Relaxed structures: C2/c Y2MoO6(100) on Fm-3m SrTe(100)

2 cells of Y2MoO6(100) on 5 of SrTe(100), with [010] along [01-3]; the film is strained by −1.0% and −3.8% in the plane and +1.8% along its normal. The learned potential PET-MAD placed the film on the substrate, for up to three pairs of terminations. DFT then relaxed up to 6 Å on each side of the interface, with the rest of the substrate held and the rest of the film rigid, and the same atoms of each slab alone.

The interface (24 Mo, 144 O, 30 Sr, 30 Te and 48 Y atoms), relaxed in r2SCAN+rVV10:
276
Lattice="4.723 9.446 0 -9.446 4.723 0 0 0 56" pbc="T T F"
Te -9.442 4.727 6.918
Te -4.719 4.727 6.918
Te 0.004 4.727 6.918
Te -4.719 9.45 6.918
Te 0.004 9.45 6.918
Sr -2.355 2.364 7.044
Sr -7.078 7.087 7.044
Sr -2.355 7.087 7.044
Sr 2.368 7.087 7.044
Sr -2.355 11.81 7.044
Te -2.358 2.365 10.303
Sr -9.439 4.728 10.26
Sr -4.716 4.728 10.26
Sr 0.007 4.728 10.26
Te -7.081 7.089 10.303
Te -2.358 7.089 10.303
Te 2.365 7.089 10.303
Sr -4.716 9.45 10.26
Sr 0.007 9.45 10.26
Te -2.358 11.812 10.303
Te 0 0 13.61
Sr -2.361 2.361 13.61
Te -4.723 4.723 13.61
Te 0 4.723 13.61
Sr -7.085 7.085 13.61
Sr -2.361 7.085 13.61
Sr 2.361 7.085 13.61
Te -4.723 9.446 13.61
Te 0 9.446 13.61
Sr -2.362 11.808 13.61
Sr 0 0 16.95
Te -2.361 2.361 16.95
Sr -4.723 4.723 16.95
Sr 0 4.723 16.95
Te -7.085 7.085 16.95
Te -2.361 7.085 16.95
Te 2.361 7.085 16.95
Sr -4.723 9.446 16.95
Sr 0 9.446 16.95
Te -2.362 11.808 16.95
Te 0.008 4.75 20.19
Sr -2.352 7.122 20.25
Sr -2.346 11.827 20.21
Sr -2.376 2.342 20.291
Te -4.684 4.786 20.251
Sr -7.071 7.072 20.322
Sr 2.399 7.122 20.335
Te -4.716 9.422 20.273
Te 0.007 0.036 20.357
Te 0.006 9.414 20.362
Sr 0.02 4.686 23.325
Te -2.315 11.838 23.343
Te -2.282 2.548 23.559
Sr -4.781 4.655 23.575
Sr -4.611 9.654 23.599
Te 2.269 6.937 23.703
Te -6.915 7.248 23.868
Sr 0.168 9.573 23.923
Sr -0.047 0.025 23.976
Te -2.404 6.939 24.395
O 0.26 1.506 26.039
O -4.634 4.177 25.973
O -4.36 10.179 26.004
O 0.339 8.125 26.062
O 2.534 9.878 26.107
O -0.108 10.708 26.14
O -4.79 12.875 26.07
O -2.299 12.214 26.381
Y -2.578 4.784 27.036
Y 1.104 6.145 27.055
Y -7.277 7.099 27.092
Y -3.627 8.318 27.14
Mo -1.066 1.162 27.196
Mo -5.756 3.534 27.247
Mo -4.576 11.575 27.184
Mo 0.076 9.399 27.275
O -1.858 2.687 27.825
O -6.612 4.99 27.933
O 3.197 6.712 27.891
O 1.839 4.33 28.019
O -0.661 5.215 27.956
O -1.57 9.077 27.98
O -5.411 7.501 28.097
O -2.903 6.609 28.203
O -4.026 4.213 28.507
O 3.879 9.366 28.49
O 1.285 9.971 28.508
O -0.811 11.666 28.529
O 0.709 1.905 28.574
O 0.639 7.535 28.569
O -4.095 9.843 28.556
O -3.604 12.275 28.566
Y 0.068 3.756 29.581
Y -1.249 6.971 29.645
Y -5.991 9.299 29.613
Y -3.494 2.45 29.675
Y -8.243 4.812 29.669
Y -4.645 6.047 29.669
Y 2.366 8.214 29.693
Y -2.398 10.584 29.7
O -1.723 3.123 30.795
O -6.472 5.468 30.823
O 2.871 6.392 30.81
O -1.855 8.765 30.824
O 1.723 3.947 31.021
O -0.449 5.494 31.032
O -5.178 7.845 31.044
O 2.294 10.111 30.977
O -0.309 10.804 30.987
O -2.434 12.471 30.988
O -5.044 13.166 30.986
O -2.986 6.317 31.073
O -4.367 3.966 31.326
O 0.612 8.009 31.347
O 0.358 1.585 31.359
O -4.118 10.367 31.353
Mo -1.273 1.432 32.092
Mo -5.996 3.794 32.092
Mo -0.244 9.414 32.091
Mo -4.967 11.775 32.091
Y -2.17 4.751 32.317
Y 1.289 5.771 32.317
Y -6.893 7.112 32.317
Y -3.434 8.132 32.317
O -2.031 2.6 33.273
O -6.754 4.962 33.273
O 3.085 6.982 33.261
O -1.638 9.343 33.261
O 3.733 9.64 33.367
O 0.921 9.91 33.371
O -0.99 12.001 33.367
O -3.802 12.272 33.371
O -0.259 4.61 33.827
O -2.169 6.701 33.823
O -4.982 6.971 33.827
O -6.892 9.063 33.823
O 0.79 2.204 33.925
O -3.933 4.565 33.925
O 0.389 7.269 33.934
O -4.334 9.63 33.934
Y -3.801 2.413 34.876
Y -8.524 4.774 34.876
Y 2.184 8.48 34.878
Y -2.539 10.841 34.878
Mo 0.024 3.371 35.101
Mo -4.699 5.732 35.101
Mo -1.006 7.197 35.105
Mo -5.729 9.558 35.105
O -1.603 3.22 35.872
O -6.326 5.581 35.872
O 2.879 6.243 35.868
O -1.844 8.605 35.868
O 3.926 8.775 36.105
O 1.732 10.292 36.105
O -0.797 11.136 36.105
O -2.991 12.654 36.105
O 1.15 4.153 36.254
O -0.971 5.834 36.262
O -3.573 6.514 36.254
O -5.694 8.195 36.262
O 0.499 1.697 36.366
O -4.224 4.059 36.366
O 0.618 7.827 36.37
O -4.105 10.188 36.37
Y -1.343 1.091 37.539
Y -6.067 3.453 37.539
Y -2.5 4.696 37.539
Y 1.149 6.061 37.534
Y -7.223 7.057 37.539
Y -3.574 8.423 37.534
Y -0.007 9.668 37.533
Y -4.73 12.029 37.533
O -1.971 2.931 38.705
O -6.694 5.292 38.705
O 2.873 6.696 38.709
O -1.85 9.057 38.709
O -0.382 4.922 38.811
O -2.501 6.604 38.82
O -5.105 7.283 38.811
O -7.224 8.965 38.82
O 4.17 9.067 38.968
O 1.64 9.911 38.968
O -0.553 11.428 38.968
O -3.083 12.272 38.968
O 0.493 2.154 39.204
O -4.231 4.516 39.204
O 0.255 7.536 39.204
O -4.468 9.897 39.204
Mo -0.346 3.561 39.97
Mo -5.069 5.922 39.97
Mo -1.375 7.387 39.971
Mo -6.098 9.748 39.971
Y -3.536 2.279 40.196
Y -8.259 4.641 40.196
Y 2.451 8.344 40.196
Y -2.272 10.706 40.196
O -1.74 3.49 41.14
O -6.463 5.852 41.14
O 0.82 4.057 41.25
O -1.092 6.148 41.246
O 2.59 6.193 41.152
O -3.903 6.419 41.25
O -5.814 8.51 41.246
O -2.133 8.555 41.152
O 2.453 10.294 41.702
O -0.36 10.565 41.706
O -2.27 12.656 41.702
O -5.083 12.926 41.706
O 0.287 1.416 41.813
O -4.436 3.777 41.813
O 0.688 8.158 41.805
O -4.035 10.52 41.805
Y -2.64 4.989 42.757
Y 0.821 6.006 42.755
Y -7.363 7.35 42.757
Y -3.902 8.367 42.755
Mo -1.108 1.344 42.984
Mo -5.83 3.705 42.984
Mo -0.077 9.325 42.98
Mo -4.8 11.687 42.98
O -1.945 2.752 43.747
O -6.668 5.114 43.747
O 3.019 6.813 43.751
O -1.704 9.174 43.751
O 1.635 4.434 44.02
O -0.893 5.281 44.021
O -3.088 6.795 44.02
O -5.616 7.642 44.021
O 3.667 9.416 44.121
O 1.062 10.108 44.111
O -1.056 11.778 44.121
O -3.661 12.47 44.111
O 0.514 1.979 44.268
O -4.209 4.341 44.268
O 0.386 7.652 44.264
O -4.337 10.014 44.264
Y -3.744 2.514 45.424
Y -0.11 3.792 45.419
Y -8.467 4.875 45.424
Y -4.834 6.153 45.419
Y -1.429 7.057 45.423
Y 2.13 8.369 45.423
Y -6.152 9.419 45.423
Y -2.593 10.731 45.423
O -2.017 3.299 46.412
O -6.74 5.661 46.412
O 2.532 6.515 46.409
O -2.191 8.876 46.409
O 4.171 8.466 46.692
O 2.12 10.268 46.693
O -0.552 10.827 46.692
O -2.603 12.629 46.693
O 1.492 4.098 47.02
O -0.715 5.587 47.012
O -3.231 6.459 47.02
O -5.438 7.948 47.012
O 0.15 1.656 47.216
O -4.573 4.018 47.216
O 0.424 8.126 47.215
O -4.299 10.488 47.215
Y -2.461 4.638 47.884
Y 1.201 6.065 47.885
Y -7.184 7 47.884
Y -3.522 8.427 47.885
Mo -1.473 1.372 48.026
Mo -6.196 3.733 48.026
Mo -0.315 9.598 48.027
Mo -5.038 11.959 48.027
O -1.755 2.799 49.071
O -6.478 5.16 49.071
O 3.095 6.608 49.07
O -1.628 8.97 49.07
O 3.559 9.505 49.07
O 0.92 10.131 49.075
O -1.164 11.866 49.07
O -3.803 12.492 49.075

The strained slab of C2/c Y2MoO6(100) alone (24 Mo, 144 O and 48 Y atoms), relaxed in r2SCAN+rVV10:
216
Lattice="4.723 9.446 0 -9.446 4.723 0 0 0 38.4" pbc="T T F"
O 0.285 1.813 7.692
O -4.438 4.174 7.692
O 0.416 7.98 7.692
O 2.484 10.096 7.673
O -4.308 10.341 7.692
O -0.167 10.697 7.673
O -2.239 12.457 7.672
O -4.891 13.058 7.672
Mo -1.027 1.193 8.739
Mo -5.75 3.554 8.739
Mo 0.125 9.402 8.739
Mo -4.598 11.763 8.739
Y -2.559 4.728 8.863
Y 1.101 6.144 8.864
Y -7.282 7.09 8.863
Y -3.622 8.506 8.864
O -1.778 2.666 9.543
O -6.501 5.027 9.543
O 3.219 6.757 9.543
O -1.504 9.119 9.543
O 1.865 4.324 9.734
O -0.644 5.209 9.732
O -2.858 6.685 9.734
O -5.367 7.57 9.732
O 3.938 9.386 10.052
O 1.272 9.958 10.053
O -0.785 11.749 10.053
O -3.451 12.319 10.052
O 0.832 1.904 10.344
O -3.891 4.266 10.345
O 0.67 7.487 10.345
O -4.053 9.848 10.346
Y -3.464 2.408 11.32
Y 0.083 3.736 11.316
Y -8.187 4.769 11.32
Y -4.64 6.098 11.316
Y -1.244 6.987 11.319
Y 2.411 8.263 11.322
Y -5.967 9.349 11.319
Y -2.312 10.624 11.322
O -1.721 3.123 12.48
O -6.444 5.484 12.48
O 2.881 6.438 12.477
O -1.842 8.799 12.477
O 2.325 10.118 12.625
O -0.28 10.811 12.619
O -2.398 12.48 12.624
O -5.003 13.173 12.618
O 1.743 3.982 12.722
O -0.447 5.507 12.722
O -2.98 6.344 12.722
O -5.17 7.869 12.722
O 0.374 1.605 13.037
O -4.349 3.967 13.038
O 0.622 8.032 13.041
O -4.101 10.393 13.041
Mo -1.258 1.454 13.76
Mo -5.981 3.816 13.76
Mo -0.229 9.436 13.759
Mo -4.952 11.797 13.759
Y -2.155 4.773 13.985
Y 1.304 5.793 13.985
Y -6.879 7.135 13.985
Y -3.42 8.154 13.985
O -2.016 2.623 14.941
O -6.739 4.984 14.941
O 3.1 7.004 14.929
O -1.623 9.365 14.929
O 3.748 9.662 15.035
O 0.936 9.932 15.039
O -0.975 12.023 15.035
O -3.787 12.294 15.039
O -0.244 4.632 15.495
O -2.154 6.723 15.492
O -4.967 6.994 15.495
O -6.877 9.085 15.492
O 0.805 2.226 15.594
O -3.918 4.588 15.594
O 0.404 7.291 15.602
O -4.32 9.652 15.602
Y -3.786 2.435 16.544
Y -8.509 4.796 16.544
Y 2.199 8.502 16.546
Y -2.524 10.864 16.546
Mo 0.039 3.393 16.77
Mo -4.684 5.755 16.77
Mo -0.991 7.219 16.773
Mo -5.714 9.58 16.773
O -1.588 3.242 17.54
O -6.311 5.604 17.54
O 2.894 6.266 17.536
O -1.829 8.627 17.536
O 3.941 8.797 17.773
O 1.747 10.314 17.773
O -0.782 11.158 17.773
O -2.976 12.676 17.773
O 1.165 4.175 17.922
O -0.956 5.856 17.93
O -3.558 6.536 17.922
O -5.679 8.218 17.93
O 0.514 1.719 18.034
O -4.209 4.081 18.034
O 0.633 7.849 18.038
O -4.09 10.211 18.038
Y -1.329 1.114 19.207
Y -6.052 3.475 19.207
Y -2.486 4.718 19.208
Y 1.164 6.083 19.202
Y -7.209 7.08 19.208
Y -3.559 8.445 19.202
Y 0.008 9.69 19.202
Y -4.715 12.052 19.202
O -1.956 2.953 20.374
O -6.679 5.314 20.374
O 2.888 6.718 20.377
O -1.835 9.079 20.377
O -0.367 4.944 20.479
O -2.486 6.626 20.488
O -5.09 7.306 20.479
O -7.21 8.987 20.488
O 4.185 9.089 20.637
O 1.655 9.933 20.637
O -0.538 11.451 20.637
O -3.068 12.294 20.637
O 0.507 2.176 20.872
O -4.216 4.538 20.872
O 0.27 7.558 20.872
O -4.453 9.919 20.872
Mo -0.331 3.583 21.638
Mo -5.054 5.945 21.638
Mo -1.36 7.409 21.639
Mo -6.083 9.77 21.639
Y -3.521 2.301 21.864
Y -8.244 4.663 21.864
Y 2.466 8.366 21.864
Y -2.257 10.728 21.864
O -1.725 3.512 22.808
O -6.448 5.874 22.808
O 2.605 6.216 22.82
O -2.118 8.577 22.82
O 0.835 4.079 22.918
O -1.077 6.17 22.914
O -3.888 6.441 22.918
O -5.8 8.532 22.914
O 2.468 10.316 23.371
O -0.345 10.587 23.375
O -2.255 12.678 23.371
O -5.069 12.948 23.375
O 0.302 1.438 23.481
O -4.421 3.8 23.481
O 0.703 8.181 23.473
O -4.02 10.542 23.473
Y -2.625 5.011 24.425
Y 0.836 6.028 24.423
Y -7.348 7.372 24.425
Y -3.887 8.389 24.423
Mo -0.063 9.348 24.648
Mo -4.785 11.709 24.648
Mo -1.093 1.366 24.653
Mo -5.816 3.727 24.653
O -1.931 2.774 25.415
O -6.654 5.136 25.415
O 3.034 6.835 25.419
O -1.689 9.197 25.419
O 1.65 4.456 25.688
O -0.878 5.303 25.689
O -3.073 6.818 25.688
O -5.601 7.665 25.689
O 3.682 9.438 25.79
O 1.077 10.13 25.78
O -1.041 11.8 25.79
O -3.646 12.492 25.78
O 0.529 2.002 25.936
O -4.194 4.363 25.936
O 0.401 7.675 25.932
O -4.323 10.036 25.932
Y -3.729 2.536 27.092
Y -0.096 3.814 27.088
Y -8.452 4.897 27.092
Y -4.819 6.175 27.088
Y -1.414 7.079 27.091
Y 2.145 8.391 27.091
Y -6.137 9.441 27.091
Y -2.578 10.753 27.091
O -2.002 3.321 28.08
O -6.725 5.683 28.08
O 2.547 6.537 28.077
O -2.176 8.899 28.077
O 4.186 8.488 28.36
O 2.135 10.29 28.362
O -0.537 10.849 28.36
O -2.588 12.651 28.362
O 1.507 4.12 28.688
O -0.7 5.609 28.68
O -3.216 6.481 28.688
O -5.423 7.97 28.68
O 0.165 1.678 28.884
O -4.558 4.04 28.884
O 0.439 8.149 28.883
O -4.284 10.51 28.883
Y -2.446 4.66 29.552
Y 1.215 6.088 29.554
Y -7.169 7.022 29.552
Y -3.508 8.449 29.554
Mo -1.458 1.394 29.694
Mo -6.181 3.755 29.694
Mo -0.301 9.62 29.695
Mo -5.024 11.982 29.695
O -1.74 2.821 30.739
O -6.463 5.182 30.739
O 3.11 6.63 30.739
O -1.613 8.992 30.739
O 3.574 9.527 30.738
O 0.935 10.153 30.743
O -1.149 11.888 30.738
O -3.788 12.514 30.743
